Relaxed structures from a DFT study of the step NH3(g) → NH2* + H* (at two bonded surface atoms (bare Si and bare Si)) on otherwise H-covered Si(110)

They can include metastable forms, forms that only their symmetry keeps from distorting, and reference structures, such as a clean host or a free molecule. Many lattices were held, and may come from another functional. Learned potentials proposed many of the starting structures, and made any amorphous part.

A slab (25 H, 1 N and 60 Si atoms), relaxed in r2SCAN+rVV10 with the first 24 atoms held:
86
Lattice="11.5311 0 0 0 10.8716 0 0 0 21" pbc="T T F"
H 0 0.499 4.75
H 3.844 0.499 4.75
H 7.687 0.499 4.75
H 1.922 3.578 4.75
H 5.766 3.578 4.75
H 9.609 3.578 4.75
H 0 5.934 4.75
H 3.844 5.934 4.75
H 7.687 5.934 4.75
H 1.922 9.014 4.75
H 5.766 9.014 4.75
H 9.609 9.014 4.75
Si 0 1.359 5.967
Si 3.844 1.359 5.967
Si 7.687 1.359 5.967
Si 1.922 2.718 5.967
Si 5.766 2.718 5.967
Si 9.609 2.718 5.967
Si 0 6.795 5.967
Si 3.844 6.795 5.967
Si 7.687 6.795 5.967
Si 1.922 8.154 5.967
Si 5.766 8.154 5.967
Si 9.609 8.154 5.967
Si 1.922 4.079 7.878
Si 5.766 4.078 7.878
Si 9.609 4.079 7.878
Si 0 5.435 7.878
Si 3.844 5.436 7.88
Si 7.687 5.436 7.88
Si 1.922 9.512 7.879
Si 5.765 9.513 7.879
Si 9.609 9.512 7.878
Si 0 10.87 7.878
Si 3.843 10.87 7.878
Si 7.688 10.87 7.878
Si 0 1.364 9.792
Si 3.846 1.361 9.792
Si 7.685 1.361 9.791
Si 1.923 2.719 9.795
Si 5.766 2.719 9.795
Si 9.608 2.719 9.795
Si 0 6.794 9.796
Si 3.845 6.791 9.801
Si 7.686 6.792 9.801
Si 1.923 8.152 9.796
Si 5.765 8.151 9.797
Si 9.609 8.151 9.796
Si 0 0.008 11.711
Si 3.845 0.004 11.709
Si 7.686 0.002 11.708
Si 5.766 4.05 11.734
Si 1.924 4.076 11.716
Si 9.608 4.076 11.716
Si 0 5.433 11.714
Si 3.852 5.425 11.718
Si 7.679 5.426 11.718
Si 1.921 9.521 11.707
Si 5.765 9.513 11.713
Si 9.611 9.52 11.707
Si 0 1.37 13.627
Si 3.846 1.357 13.628
Si 7.686 1.355 13.627
Si 1.926 2.704 13.622
Si 9.605 2.703 13.621
Si 0 6.809 13.617
Si 3.838 6.814 13.614
Si 7.694 6.815 13.615
Si 5.766 8.148 13.625
Si 1.918 8.155 13.615
Si 9.614 8.156 13.614
Si 5.767 2.7 13.683
H 0 0.493 14.837
H 3.82 0.474 14.834
H 7.713 0.472 14.833
H 1.929 3.58 14.834
H 9.601 3.579 14.835
H 0 5.943 14.836
H 3.811 5.965 14.846
H 7.721 5.967 14.847
H 1.92 9.022 14.832
H 5.765 9.019 14.839
H 9.613 9.023 14.832
N 5.773 3.577 15.175
H 4.959 4.123 15.425
H 6.613 4.07 15.445

A slab (25 H, 1 N and 60 Si atoms), relaxed in rev-vdW-DF2 with the first 24 atoms held:
86
Lattice="11.5311 0 0 0 10.8716 0 0 0 21" pbc="T T F"
H 0 0.499 4.75
H 3.844 0.499 4.75
H 7.687 0.499 4.75
H 1.922 3.578 4.75
H 5.766 3.578 4.75
H 9.609 3.578 4.75
H 0 5.934 4.75
H 3.844 5.934 4.75
H 7.687 5.934 4.75
H 1.922 9.014 4.75
H 5.766 9.014 4.75
H 9.609 9.014 4.75
Si 0 1.359 5.967
Si 3.844 1.359 5.967
Si 7.687 1.359 5.967
Si 1.922 2.718 5.967
Si 5.766 2.718 5.967
Si 9.609 2.718 5.967
Si 0 6.795 5.967
Si 3.844 6.795 5.967
Si 7.687 6.795 5.967
Si 1.922 8.154 5.967
Si 5.766 8.154 5.967
Si 9.609 8.154 5.967
Si 0 0.001 7.892
Si 3.844 0.001 7.89
Si 7.687 0.001 7.89
Si 1.923 4.075 7.891
Si 5.766 4.075 7.89
Si 9.609 4.075 7.891
Si 0 5.438 7.891
Si 3.844 5.438 7.892
Si 7.687 5.438 7.892
Si 1.922 9.509 7.892
Si 5.766 9.509 7.893
Si 9.609 9.509 7.892
Si 0 1.363 9.817
Si 3.847 1.359 9.816
Si 7.685 1.359 9.816
Si 1.924 2.721 9.82
Si 5.766 2.723 9.819
Si 9.607 2.721 9.82
Si 0 6.791 9.821
Si 3.845 6.788 9.827
Si 7.686 6.788 9.827
Si 1.923 8.152 9.821
Si 5.766 8.152 9.821
Si 9.608 8.152 9.82
Si 0 0.012 11.747
Si 3.846 0.006 11.744
Si 7.685 0.006 11.744
Si 1.921 9.517 11.743
Si 5.765 9.508 11.749
Si 9.611 9.517 11.742
Si 5.766 4.043 11.775
Si 1.925 4.072 11.754
Si 9.607 4.072 11.754
Si 0 5.436 11.752
Si 3.854 5.427 11.756
Si 7.678 5.428 11.757
Si 3.845 1.348 13.682
Si 7.687 1.346 13.682
Si 0.001 1.364 13.68
Si 1.927 2.707 13.676
Si 5.767 2.696 13.737
Si 9.605 2.706 13.676
Si 0 6.805 13.672
Si 3.837 6.812 13.668
Si 7.695 6.812 13.668
Si 1.917 8.161 13.668
Si 5.766 8.153 13.681
Si 9.615 8.162 13.668
H 3.817 0.444 14.889
H 7.715 0.443 14.889
H 0.001 0.467 14.892
H 1.929 3.602 14.891
H 9.601 3.601 14.891
H 0 5.921 14.893
H 3.807 5.944 14.903
H 7.726 5.946 14.904
H 1.919 9.048 14.887
H 5.765 9.045 14.896
H 9.613 9.049 14.887
N 5.771 3.584 15.237
H 4.943 4.128 15.488
H 6.614 4.097 15.5

A slab (25 H, 1 N and 60 Si atoms), relaxed in PBEsol with the first 24 atoms held:
86
Lattice="11.5311 0 0 0 10.8716 0 0 0 21" pbc="T T F"
H 0 0.499 4.75
H 3.844 0.499 4.75
H 7.687 0.499 4.75
H 1.922 3.578 4.75
H 5.766 3.578 4.75
H 9.609 3.578 4.75
H 0 5.934 4.75
H 3.844 5.934 4.75
H 7.687 5.934 4.75
H 1.922 9.014 4.75
H 5.766 9.014 4.75
H 9.609 9.014 4.75
Si 0 1.359 5.967
Si 3.844 1.359 5.967
Si 7.687 1.359 5.967
Si 1.922 2.718 5.967
Si 5.766 2.718 5.967
Si 9.609 2.718 5.967
Si 0 6.795 5.967
Si 3.844 6.795 5.967
Si 7.687 6.795 5.967
Si 1.922 8.154 5.967
Si 5.766 8.154 5.967
Si 9.609 8.154 5.967
Si 1.922 4.078 7.879
Si 5.766 4.078 7.877
Si 9.609 4.078 7.879
Si 0 5.435 7.878
Si 3.844 5.436 7.88
Si 7.687 5.436 7.88
Si 1.922 9.511 7.879
Si 5.766 9.512 7.88
Si 9.609 9.511 7.879
Si 0 10.869 7.878
Si 3.843 10.87 7.878
Si 7.688 10.87 7.878
Si 0 1.363 9.793
Si 3.846 1.361 9.792
Si 7.685 1.361 9.792
Si 1.923 2.718 9.796
Si 5.766 2.719 9.794
Si 9.608 2.718 9.796
Si 0 6.795 9.796
Si 3.846 6.791 9.802
Si 7.686 6.791 9.802
Si 1.924 8.151 9.797
Si 5.766 8.152 9.797
Si 9.608 8.151 9.797
Si 0 0.006 11.711
Si 3.847 0.005 11.712
Si 7.685 0.005 11.711
Si 5.766 4.045 11.736
Si 1.924 4.075 11.716
Si 9.608 4.075 11.716
Si 0 5.433 11.713
Si 3.854 5.423 11.718
Si 7.678 5.423 11.718
Si 1.922 9.519 11.709
Si 5.765 9.513 11.714
Si 9.609 9.52 11.709
Si 0 1.367 13.626
Si 3.847 1.358 13.632
Si 7.685 1.357 13.632
Si 1.925 2.703 13.622
Si 9.606 2.702 13.622
Si 0 6.807 13.618
Si 3.838 6.812 13.614
Si 7.693 6.812 13.615
Si 5.766 8.147 13.627
Si 1.918 8.154 13.618
Si 9.614 8.154 13.617
Si 5.767 2.705 13.691
H 0 0.481 14.847
H 3.815 0.462 14.847
H 7.717 0.461 14.846
H 1.923 3.589 14.845
H 9.608 3.588 14.845
H 0 5.932 14.847
H 1.92 9.03 14.846
H 9.612 9.03 14.846
H 3.815 5.951 14.857
H 7.717 5.952 14.858
H 5.765 9.027 14.852
N 5.769 3.598 15.182
H 6.61 4.132 15.415
H 4.939 4.154 15.405
